Relaxed structures from a DFT study of H2O adsorbed on fluorinated bixbyite In2O3(111), with 10.1 F per nm²

They can include metastable forms and reference structures, such as a clean host or a free molecule. Learned potentials proposed many of the starting structures, and made any amorphous part.

A slab (F18H2In48O64), relaxed in r2SCAN+rVV10 with the first 40 atoms held:
132
Lattice="14.3236 0 0 -7.1618 12.4046 0 0 0 26" pbc="T T F"
O -0.072 6.263 5
O 1.769 9.211 5
O -1.705 9.331 5
O 3.417 6.011 5.369
O -3.668 6.436 5.37
O 0.243 12.359 5.369
O 10.505 0.03 5.508
O 8.788 2.981 5.468
O 1.933 3.287 5.507
O 5.347 3.3 5.468
O 7.343 6.12 5.468
O 9.039 9.083 5.508
In -0.003 8.268 5.784
In 6.966 1.944 5.857
In 9.152 5.06 5.857
In 5.36 5.396 5.857
In -1.804 5.543 5.966
In 3.259 8.071 5.965
In -1.462 11.191 5.966
In 10.611 2.016 6.104
In 3.6 2.203 6.105
In 1.517 5.307 6.093
In 7.268 8.181 6.105
In -3.327 8.433 6.094
In 1.802 11.065 6.093
In 0.326 2.225 6.333
In -5.4 11.005 6.333
In 5.066 11.575 6.333
O 1.904 0.682 6.372
O 12.775 1.308 6.37
O 6.798 10.41 6.373
O 5.116 0.781 6.595
O 11.085 4.04 6.595
O 5.277 7.579 6.595
O -0.346 4.232 6.854
O 3.665 9.989 6.854
O -3.326 10.585 6.854
O 1.596 7.308 7.069
O -1.633 7.364 7.07
O 0.03 10.133 7.069
O 7.26 2.2 7.913
O 5.407 5.05 7.947
O 8.805 5.149 7.92
O 10.549 1.811 8.213
O 3.438 2.362 8.199
O 7.463 8.194 8.232
O 1.909 4.914 8.364
O -3.926 8.286 8.368
O 1.98 11.609 8.351
O 0.307 1.999 8.513
O -5.61 11.152 8.492
O 5.313 11.678 8.47
In 5.353 1.28 8.741
In 12.578 1.351 8.783
In 10.503 4.038 8.755
In 5.598 7.088 8.797
In 6.866 10.199 8.831
In 2.061 0.86 8.881
In 7.142 4.072 8.959
In 0.019 4.184 8.994
In -3.588 10.297 8.973
In 3.561 10.325 8.974
In 8.732 1.158 9.098
In 8.925 6.949 9.143
In 1.76 6.984 9.115
In -2.065 7.388 9.125
In 0.253 10.483 9.137
In 3.773 4.26 9.172
O -1.954 3.406 9.539
O 5.182 9.051 9.541
O -3.235 12.323 9.513
O -0.278 6.34 9.608
O -1.586 9.473 9.571
O 6.852 0.097 9.661
O 1.819 9.054 9.75
O 10.787 5.926 9.794
O 3.78 6.484 9.757
O 5.511 3.048 9.904
O 7.117 5.94 9.907
O 8.919 3.256 9.96
O 12.738 0.939 10.898
O 1.787 0.812 10.993
O 7.181 10.47 10.974
O 3.718 10.812 11.04
O 3.121 3.66 11.06
O -3.83 10.148 11.134
O 9.071 0.837 11.159
O 0.095 4.062 11.15
O 8.779 7.516 11.237
F 1.734 6.369 11.315
O -2.016 7.468 11.543
O 0.141 10.583 11.56
In -1.637 2.97 11.672
F 5.253 5.139 11.712
F 5.869 7.494 11.676
In -1.711 9.492 11.736
In -3.65 12.236 11.721
In 0.087 0.037 11.846
In -0.346 6.17 11.804
In 5.356 9.569 11.786
In 7.136 0.238 11.861
In 3.786 6.574 11.914
In 1.99 9.634 11.92
In 4.885 3.01 12.012
F 7.058 3.569 12.009
In 7.369 5.906 12.003
In 10.532 6.457 11.966
In 10.893 0.213 12.073
O 5.202 0.973 12.053
In 9.096 2.934 12.087
In 8.783 9.392 12.161
F -2.156 4.977 12.419
In 1.664 3.638 12.495
O 9.218 4.996 12.498
F 0.349 8.156 12.504
O 3.61 8.514 12.524
O 11.006 2.239 12.633
F 0.016 2.02 12.92
F -5.432 11.434 13.014
F 5.542 11.628 12.976
F -2.258 10.955 13.065
F 6.996 9.203 13.241
F 2.389 11.336 13.228
F 7.916 1.551 13.328
F 3.073 5.211 13.323
F -4.107 8.222 13.289
F 2.957 2.308 13.375
F 0.427 5.117 13.469
F 6.599 5.831 13.868
O 5.313 3.605 14.071
H 5.827 4.466 14.084
H 4.477 3.775 14.521

A slab (F18H2In48O64), relaxed in r2SCAN+rVV10 with the first 40 atoms held:
132
Lattice="14.3236 0 0 -7.1618 12.4046 0 0 0 26" pbc="T T F"
O -0.072 6.263 5
O 1.769 9.211 5
O -1.705 9.331 5
O 3.417 6.011 5.369
O -3.668 6.436 5.37
O 0.243 12.359 5.369
O 10.505 0.03 5.508
O 8.788 2.981 5.468
O 1.933 3.287 5.507
O 5.347 3.3 5.468
O 7.343 6.12 5.468
O 9.039 9.083 5.508
In -0.003 8.268 5.784
In 6.966 1.944 5.857
In 9.152 5.06 5.857
In 5.36 5.396 5.857
In -1.804 5.543 5.966
In 3.259 8.071 5.965
In -1.462 11.191 5.966
In 10.611 2.016 6.104
In 3.6 2.203 6.105
In 1.517 5.307 6.093
In 7.268 8.181 6.105
In -3.327 8.433 6.094
In 1.802 11.065 6.093
In 0.326 2.225 6.333
In -5.4 11.005 6.333
In 5.066 11.575 6.333
O 1.904 0.682 6.372
O 12.775 1.308 6.37
O 6.798 10.41 6.373
O 5.116 0.781 6.595
O 11.085 4.04 6.595
O 5.277 7.579 6.595
O -0.346 4.232 6.854
O 3.665 9.989 6.854
O -3.326 10.585 6.854
O 1.596 7.308 7.069
O -1.633 7.364 7.07
O 0.03 10.133 7.069
O 7.239 2.192 7.922
O 5.437 5.065 7.928
O 8.781 5.136 7.916
O 10.549 1.799 8.215
O 3.435 2.373 8.22
O 7.466 8.177 8.23
O 1.909 4.913 8.355
O -3.921 8.289 8.365
O 1.972 11.607 8.354
O 0.315 1.995 8.504
O -5.594 11.134 8.495
O 5.311 11.678 8.464
In 5.354 1.297 8.749
In 10.504 4 8.747
In 12.585 1.346 8.786
In 5.617 7.093 8.8
In 6.869 10.204 8.814
In 2.056 0.835 8.853
In 7.155 4.078 8.945
In 0.012 4.184 8.987
In -3.551 10.275 9.008
In 3.558 10.319 8.968
In 8.723 1.135 9.116
In 3.775 4.311 9.11
In 8.925 6.932 9.114
In 1.765 6.993 9.114
In -2.058 7.401 9.128
In 0.247 10.47 9.158
O 5.203 9.054 9.531
O -3.232 12.315 9.486
O -1.94 3.392 9.555
O -0.275 6.316 9.573
O -1.579 9.474 9.637
O 6.83 0.099 9.671
O 10.782 5.883 9.709
O 3.808 6.498 9.732
O 1.844 9.049 9.714
O 5.467 3.135 9.879
O 8.901 3.213 9.943
O 7.08 5.898 9.98
O 12.787 0.933 10.89
O 7.189 10.488 10.938
O 1.832 0.874 10.982
O 3.742 10.796 11.031
O 0.169 4.049 11.142
O 9.054 0.8 11.189
O 3.29 4.226 11.2
O 8.848 7.534 11.16
O -3.795 10.16 11.22
F 1.694 6.46 11.299
O -2.07 7.412 11.425
O 0.233 10.563 11.515
In -1.581 2.938 11.684
F 5.839 7.399 11.655
In -3.596 12.275 11.668
In 0.128 0.051 11.844
In -0.381 6.17 11.767
In 5.344 9.514 11.75
In 7.062 0.194 11.872
O 5.191 1.159 11.923
In 3.772 6.408 11.912
In 10.534 6.354 11.851
In -1.612 9.425 11.895
In 2.033 9.593 11.909
In 4.925 3.155 11.954
F 7.03 3.593 12.041
In 10.911 0.18 12.088
In 9.095 2.858 12.062
In 7.413 5.942 12.078
In 8.745 9.412 12.085
F -2.163 4.921 12.36
O 9.238 4.906 12.406
O 3.618 8.415 12.444
F 0.277 8.156 12.458
O 11.029 2.206 12.612
In 1.699 3.795 12.56
F 5.369 5.181 12.713
F -1.961 11.296 12.825
F 0.097 2.05 12.93
F -5.439 11.462 13
F 5.574 11.656 12.964
F 6.947 9.257 13.176
F 7.839 1.538 13.318
F 3.156 2.518 13.265
F 2.474 11.275 13.256
F 0.274 5.128 13.472
F 2.833 5.376 13.495
O -4.422 8.046 13.511
F -2.203 8.84 13.807
F 7.73 6.744 13.898
H -3.515 8.39 13.892
H 9.228 7.592 14.078
